Relaxed structures from a DFT study of an O vacancy near the interface of amorphous ZrO2 on amorphous Al2O3

They can include metastable forms and reference structures, such as a clean host or a free molecule. Learned potentials proposed many of the starting structures, and made any amorphous part.

A periodic cell (Al52O157Zr40, charge +2), relaxed in r2SCAN:
249
Lattice="11 0 0 0 11 0 0 0 23.5601" pbc="T T T"
O 0.698 4.492 0.139
Al 3.279 7.123 0.139
Zr 0.015 6.542 0.182
Zr 4.627 2.221 0.415
O 7.085 7.252 0.437
Zr 1.121 9.453 0.392
O 9.601 3.084 0.526
O 2.319 0.131 0.582
O 3.726 5.394 0.578
Zr 8.131 1.761 0.842
O 10.089 8.275 1.052
Zr 8.024 8.898 1.073
Zr 4.484 9.966 1.079
O 1.652 7.54 1.312
O 8.606 10.905 1.399
O 4.376 7.751 1.464
O 7.418 4.987 1.571
O 0.846 1.923 1.66
O 6.311 9.797 1.8
Zr 5.34 5.757 1.902
O 4.333 1.043 1.991
O 4.997 3.633 1.987
O 10.203 5.842 2.107
Zr 0.001 3.776 2.155
O 0.751 9.816 2.394
O 6.957 1.574 2.598
O 3.324 9.844 2.749
Zr 2.084 0.581 2.765
O 1.623 4.307 3.06
Zr 10.641 8.064 3.053
O 8.501 8.924 3.125
Zr 2.98 7.913 3.311
Zr 8.303 5.343 3.368
O 3.941 6.125 3.413
O 6.656 6.705 3.359
Zr 7.419 10.747 3.496
Zr 5.189 2.347 3.574
O 9.495 3.598 3.569
O 1.235 7.059 3.962
O 3.327 1.537 4.138
O 9.084 0.751 4.168
O 6.942 3.909 4.174
O 9.399 6.949 4.387
O 0.977 0.758 4.456
O 6.017 9.54 4.485
Zr 2.655 4.955 4.605
O 4.402 3.883 4.669
Zr 7.456 7.932 4.876
Zr 8.359 2.502 5.004
O 10.887 8.972 4.963
O 6.487 1.423 5.15
O 3.426 8.338 5.245
Zr 10.403 10.847 5.491
O 8.425 9.72 5.605
O 1.798 3.368 5.651
O 7.53 5.966 5.665
Zr 5.845 4.724 5.92
Zr 2.351 1.394 5.969
Zr 10.93 7.13 6.02
O 1.603 5.88 6.175
Zr 4.781 9.437 6.201
O 10.039 1.978 6.28
O 10.204 5.172 6.298
O 4.144 0.41 6.383
O 4.175 5.867 6.473
O 7.677 3.472 6.681
O 6.519 8.304 6.685
O 1.306 10.845 6.75
O 4.838 3.258 7.146
Zr 0.742 4.102 7.219
Zr 5.792 1.441 7.419
O 1.119 8.054 7.429
Zr 8.495 5.267 7.506
O 9.927 10.454 7.548
O 7.802 0.817 7.625
Zr 2.902 6.887 7.648
O 9.342 7.351 7.631
Zr 7.83 9.698 7.57
O 1.597 2.304 7.942
O 6.435 5.342 7.918
O 3.794 8.719 8.046
O 5.846 10.37 7.967
Zr 9.562 1.602 8.252
O 9.985 3.739 8.437
Zr 0.735 9.844 8.396
O 1.685 5.343 8.556
Zr 5.111 4.296 8.922
O 4.076 1.068 9.057
O 6.19 2.504 9.154
O 10.994 0.712 9.526
O 8.536 5.603 9.543
O 4.096 6.061 9.461
O 8.414 9.366 9.519
Zr 4.356 10.077 9.596
Zr 2.16 1.687 9.808
O 2.187 10.412 9.763
Zr 9.417 7.456 9.898
O 3.34 3.465 10.002
O 0.075 8.64 9.963
O 8.932 2.129 10.138
O 5.794 8.572 10.261
O 2.25 7.311 10.386
Zr 2.186 5.234 10.528
O 0.812 3.7 10.616
Zr 9.538 4.078 10.586
O 5.908 0.094 10.731
Zr 5.239 2.014 10.914
O 5.596 4.131 10.979
O 10.561 6.053 11.09
Zr 4.454 7.283 11.12
Zr 7.295 9.698 11.199
Zr 10.154 0.907 11.487
Zr 1.514 8.875 11.478
O 3.623 9.119 11.453
O 3.546 1.24 11.572
O 8.407 7.867 11.58
O 1.174 1.445 11.719
O 8.154 4.471 12.13
O 8.267 0.425 12.193
Al 6.444 4.882 12.242
O 6.125 6.62 12.236
O 10.764 9.977 12.197
O 10.081 2.83 12.252
O 3.277 5.878 12.275
Al 0.781 3.194 12.357
O 6.007 2.137 12.888
Al 10.744 6.277 12.851
Al 2.501 1.152 12.969
Al 7.534 7.395 13.113
O 1.08 7.474 13.051
O 0.716 4.811 13.175
O 7.001 9.153 13.166
Al 7.63 1.56 13.356
O 1.978 10.391 13.38
O 1.985 2.768 13.61
O 9.074 6.323 13.664
O 10.642 0.975 13.914
Al 2.684 6.553 13.855
Al 0.218 10.326 13.883
O 6.526 4.674 14.005
Al 8.31 4.614 14.06
O 3.467 8.155 14.142
O 3.767 0.841 14.278
O 8.477 2.798 14.315
Al 5.334 1.586 14.484
Al 3.395 9.925 14.455
O 6.839 0.599 14.666
O 4.301 5.963 14.842
Al 6.815 9.822 14.783
Al 1.481 3.975 14.86
O 6.751 7.349 14.908
Al 10.011 2.208 14.97
Al 4.895 7.635 15.183
O 5.123 9.58 15.235
Al 5.388 4.723 15.333
O 1.845 5.716 15.29
O 10.753 3.777 15.405
O 10.741 9.594 15.38
O 5.151 2.968 15.568
O 8.148 9.291 15.826
O 8.328 5.152 15.91
O 2.757 10.371 16.03
O 2.348 2.966 16.149
Al 8.143 7.394 16.092
Al 2.952 1.14 16.326
O 9.655 1.25 16.389
O 9.898 7.053 16.382
Al 10.065 5.047 16.582
Al 9.276 10.476 16.582
Al 10.986 8.43 16.704
O 4.731 0.796 16.835
O 4.424 7.881 16.901
Al 1.955 6.098 17.028
O 5.83 4.977 17.075
Al 4.27 9.916 17.103
Al 5.39 2.361 17.276
O 1.535 7.802 17.374
Al 7.551 4.507 17.452
O 7.085 2.716 17.558
O 0.458 5.361 17.615
Al 8.66 1.869 17.74
O 7.382 7.266 17.699
O 8.072 0.135 17.83
O 9.314 3.855 17.81
O 10.311 9.701 17.811
O 2.484 1.426 17.994
Al 2.474 3.24 17.96
O 3.092 5.152 17.976
Al 5.712 7.792 18.095
O 5.701 9.567 18.208
O 4.337 3.144 18.524
O 3.035 9.957 18.468
Al 4.812 5.015 18.588
Al 2.127 8.567 18.895
Al 7.107 10.256 18.98
O 7.719 5.11 19.143
O 1.151 3.493 19.167
O 5.266 6.623 19.317
O 9.2 2.003 19.4
Al 0.229 5.037 19.381
Al 8.081 6.913 19.426
Al 10.68 10.347 19.436
Al 2.693 0.416 19.501
O 9.815 6.745 19.64
Al 8.799 3.778 19.745
O 7.769 8.809 19.733
O 0.869 0.558 19.797
O 0.656 8.937 19.811
O 1.199 6.244 20.194
O 3.044 7.91 20.222
O 6.718 0.435 20.295
Al 0.991 2.229 20.412
O 5.305 4.439 20.357
O 2.745 1.964 20.49
Al 3.952 3.203 20.593
Al 0.025 7.527 20.622
O 9.434 10.74 20.591
Al 8.278 1.269 20.749
O 10.225 4.247 20.7
O 3.754 10.612 20.812
O 7.815 3.038 21.034
Al 5.702 6.056 21.142
Al 2.741 6.315 21.079
O 7.275 6.892 21.113
O 2.98 4.516 21.373
Al 7.27 8.62 21.434
Al 3.975 8.86 21.421
Al 5.296 0.249 21.461
O 5.056 2.22 21.597
O 5.691 9.327 21.67
Al 6.375 3.426 21.862
O 4.34 6.928 21.961
O 0.406 2.403 22.093
O 0.053 8.045 22.31
Al 9.514 10.603 22.349
O 8.471 1.007 22.505
Al 10.309 3.838 22.561
O 6.349 5.043 22.556
O 8.402 9.263 22.611
O 1.946 6.343 22.698
O 9.39 5.479 22.927
Al 2.471 4.527 23.144
O 3.122 8.901 23.078
O 0.064 10.944 23.071
O 5.122 0.317 23.238
O 2.739 2.752 23.44
Al 1.248 1.51 23.489
O 6.58 2.678 23.511
Al 7.711 5.69 23.492

A periodic cell (Al52O157Zr40, charge +1, net moment 1 μB), relaxed in r2SCAN:
249
Lattice="11 0 0 0 11 0 0 0 23.5601" pbc="T T T"
O 0.696 4.496 0.137
Al 3.272 7.127 0.124
Zr 0.01 6.547 0.173
Zr 4.621 2.229 0.43
O 7.109 7.291 0.406
Zr 1.118 9.455 0.398
O 9.604 3.091 0.522
O 2.316 0.135 0.581
O 3.714 5.398 0.571
Zr 8.131 1.777 0.849
O 10.107 8.281 1.058
Zr 8.049 8.918 1.082
Zr 4.488 9.968 1.073
O 1.664 7.541 1.29
O 4.382 7.753 1.446
O 8.62 10.924 1.389
O 7.416 5.01 1.572
O 0.841 1.924 1.655
O 6.319 9.81 1.789
Zr 5.331 5.754 1.901
O 4.339 1.048 1.996
O 4.992 3.642 1.992
O 10.21 5.847 2.109
Zr 10.997 3.782 2.153
O 0.763 9.804 2.397
O 6.955 1.586 2.591
O 3.33 9.85 2.734
Zr 2.078 0.582 2.768
O 1.628 4.307 3.041
Zr 10.654 8.037 3.066
O 8.501 8.93 3.123
Zr 2.985 7.916 3.295
Zr 8.292 5.339 3.387
O 3.946 6.129 3.409
O 6.647 6.709 3.352
Zr 7.402 10.758 3.497
Zr 5.183 2.358 3.591
O 9.48 3.584 3.553
O 1.262 7.023 3.93
O 3.317 1.546 4.133
O 9.075 0.73 4.178
O 6.931 3.906 4.182
O 0.964 0.743 4.448
O 9.4 6.943 4.384
O 6.016 9.561 4.484
Zr 2.634 4.973 4.599
O 4.389 3.897 4.675
Zr 7.45 7.933 4.869
Zr 8.361 2.489 5.007
O 10.913 8.944 4.966
O 6.481 1.415 5.125
O 3.416 8.368 5.215
Zr 10.399 10.821 5.507
O 1.777 3.375 5.617
O 7.543 5.955 5.65
O 8.454 9.67 5.602
Zr 5.833 4.75 5.931
Zr 2.333 1.402 5.968
Zr 10.914 7.11 6.055
O 10.222 5.111 6.247
O 1.61 5.889 6.194
Zr 4.759 9.444 6.205
O 10.037 1.946 6.277
O 4.123 0.426 6.383
O 4.182 5.903 6.48
O 7.693 3.451 6.683
O 6.493 8.298 6.657
O 1.28 10.853 6.746
O 4.849 3.285 7.155
Zr 0.769 4.097 7.227
Zr 5.765 1.451 7.443
Zr 8.53 5.225 7.498
O 1.124 8.065 7.452
O 7.769 0.818 7.594
O 9.439 7.233 7.601
Zr 7.79 9.713 7.552
O 9.906 10.44 7.576
Zr 2.896 6.898 7.686
O 1.701 2.327 7.918
O 6.462 5.346 7.91
O 3.792 8.731 8.047
O 5.821 10.374 7.953
Zr 9.532 1.593 8.252
O 10.029 3.729 8.43
Zr 0.745 9.863 8.416
O 1.699 5.339 8.572
Zr 5.137 4.316 8.941
O 4.125 1.079 9.077
O 6.209 2.525 9.151
O 8.29 9.094 9.372
O 0.065 0.796 9.455
O 8.553 5.568 9.543
O 4.119 6.074 9.471
Zr 4.401 10.073 9.627
Zr 2.195 1.698 9.818
O 2.212 10.427 9.764
Zr 9.431 7.421 9.885
O 3.371 3.484 10.016
O 0.046 8.709 10.001
O 8.89 2.166 10.101
O 5.796 8.597 10.265
O 2.248 7.329 10.363
Zr 2.208 5.247 10.55
Zr 9.573 4.055 10.599
O 6 0.118 10.726
O 0.833 3.708 10.65
Zr 5.294 2.016 10.921
O 5.656 4.145 10.989
O 10.599 6.053 11.098
Zr 4.519 7.315 11.113
Zr 7.49 9.813 11.197
Zr 10.138 0.835 11.402
Zr 1.525 8.88 11.499
O 3.626 9.123 11.462
O 3.597 1.245 11.583
O 8.484 7.916 11.594
O 1.195 1.423 11.716
O 10.063 2.75 12.213
O 8.215 4.496 12.165
O 6.175 6.638 12.239
O 8.336 0.468 12.349
Al 6.503 4.9 12.256
O 3.287 5.888 12.277
O 10.805 10.017 12.294
Al 0.755 3.149 12.377
O 6.064 2.185 12.905
Al 10.754 6.283 12.857
Al 2.527 1.192 12.97
O 1.118 7.455 13.053
Al 7.571 7.454 13.098
O 0.604 4.764 13.234
O 7.046 9.202 13.162
Al 7.694 1.652 13.42
O 2.052 10.408 13.383
O 2.079 2.855 13.549
O 9.095 6.378 13.689
Al 2.739 6.586 13.846
Al 0.311 10.429 13.942
O 6.582 4.691 14.024
O 10.938 1.114 14.13
Al 8.368 4.663 14.087
O 3.517 8.185 14.138
O 3.794 0.899 14.309
O 8.576 2.856 14.373
Al 5.365 1.641 14.479
Al 3.452 9.955 14.454
O 6.869 0.672 14.717
Al 1.506 4.006 14.843
O 4.356 5.994 14.835
Al 6.855 9.889 14.76
O 6.782 7.364 14.906
Al 10.087 2.263 15.092
Al 4.947 7.666 15.167
O 5.171 9.615 15.237
Al 5.439 4.761 15.343
O 1.906 5.747 15.261
O 10.763 9.65 15.402
O 10.816 3.818 15.53
O 5.188 3.008 15.579
O 8.17 9.31 15.807
O 8.392 5.182 15.936
O 2.808 10.399 16.03
O 2.399 2.998 16.126
Al 8.171 7.426 16.081
Al 3.001 1.181 16.303
O 9.605 1.261 16.446
O 9.933 7.109 16.386
Al 10.14 5.173 16.612
Al 9.31 10.462 16.567
Al 0.036 8.468 16.705
O 4.778 0.828 16.869
O 4.441 7.889 16.881
Al 2.065 6.154 16.997
O 5.878 5.015 17.085
Al 4.288 9.946 17.113
Al 5.435 2.408 17.274
O 1.594 7.858 17.348
O 7.157 2.793 17.533
Al 7.617 4.615 17.496
O 0.577 5.457 17.582
O 7.408 7.27 17.7
O 8.029 0.048 17.837
Al 8.537 1.727 17.768
O 10.328 9.718 17.822
Al 2.49 3.277 17.938
O 2.509 1.457 17.973
O 9.445 4.225 18.019
O 3.16 5.175 17.966
Al 5.719 7.783 18.08
O 5.686 9.551 18.241
O 4.383 3.162 18.53
O 3.037 9.982 18.47
Al 4.864 5.025 18.606
Al 2.129 8.592 18.898
Al 7.08 10.223 19.032
O 1.141 3.512 19.125
O 7.6 5.125 19.228
Al 0.144 5.036 19.291
O 5.287 6.647 19.33
O 9.132 2.064 19.353
Al 10.692 10.362 19.445
Al 2.695 0.448 19.483
Al 8.049 6.92 19.465
O 9.784 6.738 19.636
O 0.868 0.589 19.779
Al 8.78 3.843 19.775
O 7.762 8.798 19.782
O 0.649 8.937 19.814
O 1.162 6.218 20.17
O 3.028 7.908 20.217
O 6.712 0.453 20.299
Al 0.992 2.272 20.396
O 5.284 4.46 20.39
O 2.744 1.988 20.472
Al 3.95 3.219 20.595
Al 0.013 7.509 20.609
O 9.431 10.792 20.572
O 10.232 4.236 20.726
Al 8.268 1.308 20.75
O 3.745 10.626 20.808
O 7.81 3.063 21.057
Al 2.702 6.305 21.057
Al 5.691 6.069 21.165
O 7.272 6.893 21.165
O 2.958 4.514 21.371
Al 3.963 8.864 21.417
Al 5.281 0.267 21.465
Al 7.259 8.614 21.489
O 5.052 2.23 21.595
O 5.679 9.338 21.673
Al 6.363 3.442 21.881
O 4.321 6.937 21.957
O 0.417 2.402 22.09
O 0.032 8.035 22.295
Al 9.514 10.634 22.337
O 8.471 1.032 22.5
Al 10.315 3.841 22.558
O 6.328 5.054 22.587
O 8.413 9.295 22.612
O 1.934 6.347 22.685
O 9.385 5.484 22.931
Al 2.463 4.53 23.14
O 3.114 8.91 23.069
O 0.068 10.944 23.057
O 5.114 0.329 23.237
O 2.738 2.756 23.44
Al 1.25 1.512 23.486
O 6.573 2.683 23.518
Al 7.71 5.712 23.492

A periodic cell (Al52O157Zr40, charge +1, net moment 1 μB), relaxed in r2SCAN:
249
Lattice="11 0 0 0 11 0 0 0 23.5601" pbc="T T T"
O 0.721 4.531 0.102
Zr 0.035 6.568 0.176
Zr 1.12 9.5 0.316
Zr 4.609 2.256 0.423
O 2.319 0.169 0.496
O 9.611 3.107 0.501
O 3.849 5.381 0.477
O 6.988 7.204 0.539
Zr 8.11 1.813 0.791
O 9.906 8.204 0.996
Zr 7.949 8.896 1.009
Zr 4.423 10.013 1.021
O 1.389 7.65 1.449
O 4.325 7.751 1.42
O 8.528 10.935 1.357
O 0.849 1.948 1.623
O 7.457 4.947 1.598
O 6.235 9.798 1.763
Zr 5.401 5.752 1.905
O 4.31 1.045 1.98
O 4.994 3.643 2.019
O 10.214 5.787 2.09
Zr 10.995 3.804 2.156
O 0.588 9.971 2.251
O 6.942 1.622 2.557
O 3.183 9.824 2.634
Zr 2.019 0.6 2.747
Zr 10.645 8.153 2.932
O 1.651 4.289 3.032
O 8.472 8.972 3.086
Zr 2.979 7.876 3.233
Zr 8.337 5.345 3.402
O 3.95 6.098 3.372
O 6.672 6.688 3.368
Zr 7.395 10.783 3.383
Zr 5.184 2.34 3.596
O 9.534 3.588 3.62
O 1.23 7.026 3.956
O 3.314 1.524 4.134
O 6.974 3.917 4.196
O 9.016 0.672 4.256
O 9.46 6.985 4.325
O 0.955 0.755 4.458
O 6.107 9.621 4.503
Zr 2.703 4.891 4.59
O 4.435 3.865 4.708
O 0.006 9.038 4.814
Zr 7.505 7.958 4.87
Zr 8.365 2.491 5.05
O 3.474 8.405 5.097
O 6.469 1.47 5.161
Zr 10.4 10.808 5.545
O 1.768 3.347 5.639
O 7.603 5.985 5.663
Zr 0.15 7.141 5.783
O 8.598 9.501 5.756
Zr 5.893 4.752 5.944
Zr 2.344 1.374 5.972
O 1.709 5.843 6.14
Zr 4.796 9.416 6.187
O 10.063 1.948 6.309
O 4.168 0.398 6.407
O 10.253 5.393 6.456
O 4.22 5.888 6.494
O 6.478 8.27 6.639
O 7.746 3.515 6.689
O 1.334 10.797 6.746
O 4.95 3.232 7.147
Zr 0.724 4.087 7.239
Zr 5.847 1.378 7.417
O 1.083 8.018 7.378
O 7.844 0.744 7.593
Zr 8.498 5.322 7.578
O 9.986 10.427 7.623
Zr 2.9 6.822 7.719
Zr 7.892 9.497 7.676
O 1.626 2.271 7.92
O 6.456 5.355 7.925
O 8.94 7.513 7.937
O 3.758 8.701 8
O 5.882 10.304 7.998
Zr 9.567 1.548 8.287
O 9.946 3.701 8.419
Zr 0.791 9.813 8.421
O 1.606 5.338 8.541
Zr 5.169 4.23 8.94
O 4.132 1.023 9.127
O 6.27 2.446 9.172
O 4.164 6.018 9.431
O 0.08 0.717 9.575
O 8.567 5.56 9.628
Zr 4.396 10.005 9.57
O 3.324 3.527 9.719
O 8.5 9.493 9.681
Zr 2.204 1.714 9.815
O 2.235 10.393 9.808
Zr 9.412 7.456 9.992
O 0.117 8.579 9.962
O 8.966 2.069 10.189
O 5.863 8.514 10.239
O 2.312 7.276 10.282
O 0.748 3.614 10.48
Zr 2.268 5.133 10.51
Zr 9.556 4.031 10.61
O 5.859 10.99 10.84
Zr 5.383 1.927 10.943
O 5.57 4.064 11.029
Zr 4.516 7.209 11.092
O 10.578 5.96 11.194
Zr 7.313 9.675 11.286
O 3.669 9.054 11.439
Zr 10.229 0.885 11.529
Zr 1.583 8.785 11.455
O 3.546 1.665 11.576
O 8.402 7.849 11.668
O 1.258 1.456 11.875
O 8.342 0.354 12.222
O 8.156 4.402 12.223
O 10.891 9.962 12.196
O 10.188 2.833 12.29
Al 0.912 3.226 12.253
Al 6.434 4.748 12.338
O 3.293 5.956 12.257
O 6.147 6.499 12.282
O 6.253 2.136 12.885
Al 10.79 6.196 12.928
Al 2.66 1.044 12.995
O 1.118 7.412 13.038
Al 7.509 7.328 13.149
O 6.922 9.082 13.236
O 0.818 4.685 13.337
Al 7.835 1.499 13.439
O 2.047 10.362 13.525
O 4.287 0.398 13.636
O 9.109 6.27 13.729
Al 2.716 6.597 13.832
O 10.503 0.895 13.935
Al 0.284 10.321 13.897
O 6.508 4.487 14.129
Al 8.317 4.563 14.139
O 3.569 8.158 14.197
Al 5.467 1.441 14.328
O 2.136 2.223 14.32
O 8.584 2.781 14.412
Al 3.599 9.952 14.469
O 6.955 0.523 14.716
O 4.3 5.79 14.707
O 6.753 7.236 14.92
Al 6.822 9.738 14.861
Al 10.125 2.205 15.041
Al 1.478 4.191 14.998
Al 4.907 7.447 15.207
O 1.858 5.96 15.308
Al 5.253 4.506 15.355
O 10.813 9.587 15.404
O 5.184 9.467 15.518
O 4.948 2.604 15.632
O 10.824 3.778 15.579
O 8.211 9.187 15.803
O 3.258 0.038 15.891
Al 2.796 1.787 16.003
O 8.421 5.158 15.953
Al 8.18 7.307 16.063
O 2.548 3.608 16.291
O 9.735 1.216 16.448
O 9.939 7.071 16.407
Al 9.332 10.404 16.539
Al 10.215 5.211 16.659
Al 0.045 8.414 16.728
O 4.283 7.271 16.868
O 5.787 4.789 17.061
Al 2.3 6.28 17.063
Al 4.364 10.346 17.182
Al 5.528 2.382 17.444
O 1.624 7.942 17.378
O 7.274 2.833 17.463
Al 7.603 4.666 17.488
O 0.702 5.54 17.577
O 7.323 7.124 17.629
O 8.042 0.022 17.742
O 5.4 0.691 17.703
Al 8.586 1.685 17.711
O 2.585 1.689 17.772
O 10.334 9.68 17.815
Al 5.591 7.62 17.99
Al 2.511 3.5 18.081
O 9.538 4.397 18.119
O 5.483 9.323 18.184
O 3.16 5.269 18.307
O 2.931 10.131 18.3
O 4.429 3.195 18.64
Al 4.908 4.995 18.698
Al 6.792 10.354 18.788
Al 2.124 8.723 18.883
O 1.071 3.581 19.145
O 7.556 5.125 19.232
Al 2.669 0.597 19.307
O 9.143 2.074 19.304
Al 0.088 5.108 19.262
O 5.351 6.606 19.363
Al 7.994 7.007 19.409
Al 10.677 10.406 19.403
O 0.842 0.688 19.597
O 9.734 6.886 19.622
O 7.627 8.919 19.578
Al 8.765 3.854 19.768
O 0.675 9.032 19.858
O 3.038 7.948 20.146
O 6.683 0.45 20.257
O 1.074 6.262 20.251
O 2.702 2.059 20.373
Al 0.932 2.316 20.359
O 5.302 4.47 20.495
Al 3.936 3.25 20.61
Al 10.978 7.601 20.618
O 9.449 10.809 20.569
Al 8.242 1.287 20.688
O 10.18 4.279 20.747
O 3.711 10.691 20.68
O 7.76 3.027 20.989
Al 2.678 6.331 20.994
O 7.291 7.043 21.125
Al 5.782 6.111 21.154
Al 7.224 8.788 21.288
Al 3.94 8.951 21.325
Al 5.239 0.326 21.411
O 2.925 4.555 21.351
O 5.016 2.243 21.596
O 5.63 9.412 21.631
Al 6.347 3.48 21.835
O 4.371 6.969 21.877
O 0.409 2.421 22.063
O 0.076 8.111 22.322
Al 9.477 10.648 22.329
O 8.437 1.051 22.464
Al 10.324 3.882 22.544
O 6.457 5.096 22.54
O 8.327 9.324 22.556
O 2.018 6.429 22.733
O 9.405 5.532 22.947
O 3.142 8.919 23.019
O 0.032 10.978 23.039
Al 2.49 4.573 23.123
O 5.078 0.362 23.201
O 2.739 2.792 23.413
Al 1.248 1.551 23.453
O 6.547 2.729 23.491
Al 7.753 5.706 23.549
Al 3.523 7.109 23.499

A periodic cell (Al52O157Zr40, charge +2), relaxed in HSE06:
249
Lattice="11 0 0 0 11 0 0 0 23.5601" pbc="T T T"
O 0.741 4.506 0.124
Zr 0.03 6.52 0.247
Zr 1.178 9.48 0.315
Zr 4.655 2.224 0.447
O 6.968 7.198 0.432
O 2.357 0.145 0.503
O 9.638 3.053 0.537
O 3.911 5.362 0.524
Zr 8.134 1.764 0.816
O 9.815 8.051 1.079
Zr 7.924 8.84 1.06
Zr 4.44 10.008 1.071
O 8.516 10.888 1.355
O 1.328 7.672 1.465
O 4.338 7.729 1.494
O 0.891 1.918 1.636
O 7.448 4.973 1.569
O 6.233 9.767 1.808
O 4.318 1.017 1.998
O 5.02 3.605 2.037
Zr 5.42 5.715 1.957
O 10.212 5.664 2.082
Zr 0.006 3.748 2.182
O 0.572 9.992 2.219
O 6.94 1.594 2.554
O 3.165 9.799 2.66
Zr 2.038 0.589 2.759
Zr 10.678 8.235 2.939
O 1.659 4.281 3.046
O 8.48 8.999 3.114
O 6.74 6.712 3.337
Zr 3.031 7.867 3.303
Zr 8.386 5.36 3.352
O 3.976 6.076 3.422
Zr 7.413 10.774 3.405
Zr 5.195 2.312 3.614
O 9.541 3.582 3.627
O 1.243 7.099 3.939
O 3.308 1.541 4.133
O 9.022 0.71 4.237
O 7.013 3.958 4.187
O 9.491 6.991 4.3
O 0.975 0.743 4.457
O 6.109 9.633 4.511
Zr 2.737 4.826 4.579
O 4.48 3.847 4.721
O 10.995 9.064 4.841
Zr 7.532 7.972 4.87
Zr 8.367 2.515 5.042
O 6.477 1.516 5.162
O 3.517 8.367 5.16
Zr 10.385 10.846 5.534
O 1.771 3.34 5.655
O 7.608 6.03 5.682
O 8.575 9.558 5.725
Zr 0.196 7.162 5.754
Zr 5.951 4.731 5.948
Zr 2.347 1.374 5.974
O 1.764 5.854 6.094
Zr 4.835 9.445 6.205
O 10.052 1.952 6.29
O 4.167 0.415 6.391
O 10.316 5.457 6.498
O 4.289 5.873 6.523
O 6.506 8.312 6.634
O 7.808 3.579 6.673
O 1.305 10.848 6.762
O 4.968 3.263 7.159
Zr 0.781 4.129 7.247
O 1.117 8.024 7.356
Zr 5.816 1.392 7.461
O 7.817 0.794 7.596
Zr 8.531 5.388 7.555
Zr 2.977 6.854 7.635
O 9.957 10.451 7.588
Zr 7.893 9.551 7.655
O 1.664 2.331 7.946
O 6.492 5.343 7.941
O 8.922 7.572 7.933
O 3.8 8.701 8.008
O 5.87 10.325 7.99
Zr 9.557 1.589 8.256
O 10.054 3.736 8.43
Zr 0.744 9.807 8.389
O 1.775 5.331 8.527
Zr 5.181 4.281 8.927
O 4.089 1.036 9.068
O 6.201 2.465 9.18
O 0.036 0.73 9.513
O 4.152 6.042 9.476
O 8.59 5.589 9.58
Zr 4.373 10.053 9.584
O 8.463 9.562 9.665
O 2.2 10.389 9.738
Zr 2.179 1.647 9.799
O 3.401 3.438 9.989
Zr 9.374 7.51 9.983
O 0.098 8.617 9.954
O 8.975 2.144 10.127
O 5.798 8.574 10.264
O 2.283 7.28 10.383
Zr 2.29 5.21 10.507
Zr 9.587 4.098 10.59
O 0.856 3.771 10.653
O 5.853 0.087 10.771
Zr 5.219 2.017 10.921
O 5.639 4.119 10.979
O 10.511 6.085 11.14
Zr 4.476 7.29 11.124
Zr 7.274 9.755 11.253
O 3.616 9.1 11.436
Zr 10.168 0.91 11.467
Zr 1.523 8.842 11.468
O 3.528 1.264 11.577
O 8.339 7.909 11.619
O 1.173 1.464 11.705
O 8.186 4.483 12.143
O 8.28 0.453 12.208
O 10.097 2.825 12.229
Al 6.478 4.884 12.239
O 6.113 6.616 12.249
O 10.795 9.983 12.187
O 3.279 5.87 12.277
Al 0.785 3.213 12.369
O 6.008 2.142 12.884
Al 10.74 6.281 12.881
Al 2.486 1.161 12.973
Al 7.499 7.414 13.144
O 1.094 7.47 13.052
O 0.676 4.806 13.236
O 6.966 9.173 13.207
Al 7.634 1.585 13.364
O 1.986 10.399 13.388
O 1.98 2.777 13.618
O 9.06 6.355 13.695
O 10.657 0.983 13.914
Al 2.693 6.559 13.859
Al 0.225 10.334 13.877
O 6.542 4.683 14.004
Al 8.324 4.633 14.06
O 3.472 8.168 14.15
O 3.764 0.852 14.282
O 8.496 2.816 14.313
Al 5.329 1.599 14.473
Al 3.393 9.94 14.469
O 6.834 0.623 14.673
O 4.306 5.975 14.84
Al 6.809 9.849 14.812
Al 1.471 3.985 14.87
O 6.741 7.351 14.927
Al 10.022 2.211 14.97
Al 4.891 7.647 15.191
Al 5.396 4.736 15.322
O 1.85 5.725 15.306
O 5.118 9.597 15.261
O 10.759 3.769 15.45
O 10.744 9.607 15.38
O 5.153 2.982 15.554
O 8.151 9.298 15.831
O 8.337 5.165 15.926
O 2.759 10.387 16.043
Al 8.156 7.39 16.083
O 2.352 2.976 16.154
Al 2.959 1.157 16.331
O 9.648 1.253 16.381
O 9.906 7.067 16.392
Al 10.064 5.041 16.606
Al 9.285 10.482 16.58
Al 10.986 8.446 16.708
O 4.725 0.815 16.846
O 4.424 7.887 16.905
Al 1.935 6.107 17.039
O 5.828 4.979 17.068
Al 4.267 9.924 17.104
Al 5.387 2.385 17.26
O 1.527 7.812 17.398
Al 7.547 4.516 17.459
O 7.081 2.725 17.563
Al 8.657 1.875 17.73
O 0.439 5.388 17.656
O 7.397 7.266 17.695
O 8.071 0.143 17.819
O 9.303 3.846 17.817
O 10.327 9.722 17.817
O 2.466 1.435 17.993
Al 2.474 3.249 17.962
O 3.072 5.173 17.988
Al 5.727 7.794 18.078
O 5.698 9.569 18.204
O 4.322 3.16 18.491
O 3.034 9.962 18.484
Al 4.791 5.02 18.567
Al 2.114 8.581 18.912
Al 7.101 10.27 18.96
O 7.738 5.121 19.149
O 1.16 3.52 19.18
O 5.275 6.624 19.293
O 9.226 1.982 19.386
Al 0.229 5.06 19.424
Al 8.108 6.928 19.411
Al 10.678 10.358 19.449
Al 2.688 0.438 19.493
Al 8.807 3.762 19.73
O 9.833 6.755 19.684
O 7.79 8.833 19.7
O 0.871 0.567 19.811
O 0.647 8.942 19.842
O 3.026 7.917 20.248
O 6.722 0.437 20.286
O 5.278 4.441 20.323
O 1.175 6.239 20.313
Al 0.987 2.246 20.407
O 2.745 1.988 20.482
Al 3.938 3.23 20.617
O 9.434 10.727 20.612
Al 8.293 1.254 20.728
O 10.222 4.221 20.707
Al 0.019 7.548 20.686
O 3.753 10.646 20.811
O 7.797 3.003 20.979
Al 5.764 6.038 21.07
Al 2.741 6.33 21.124
O 7.293 6.932 21.078
O 2.982 4.545 21.411
Al 7.272 8.653 21.387
Al 3.991 8.91 21.377
Al 5.303 0.276 21.458
O 5.05 2.235 21.604
O 5.696 9.355 21.624
Al 6.393 3.405 21.846
O 4.418 6.927 21.907
O 0.439 2.409 22.1
O 0.1 8.059 22.383
Al 9.489 10.597 22.376
O 8.474 1.021 22.492
O 6.435 5.031 22.467
Al 10.341 3.844 22.579
O 8.359 9.261 22.622
O 2.067 6.408 22.83
O 9.409 5.472 22.936
O 0.062 10.921 23.05
O 3.212 8.885 23.076
O 5.136 0.33 23.239
Al 2.53 4.551 23.186
Al 1.294 1.536 23.474
O 6.588 2.689 23.504
O 2.791 2.776 23.462
Al 7.726 5.681 23.486
Al 3.596 7.083 23.554
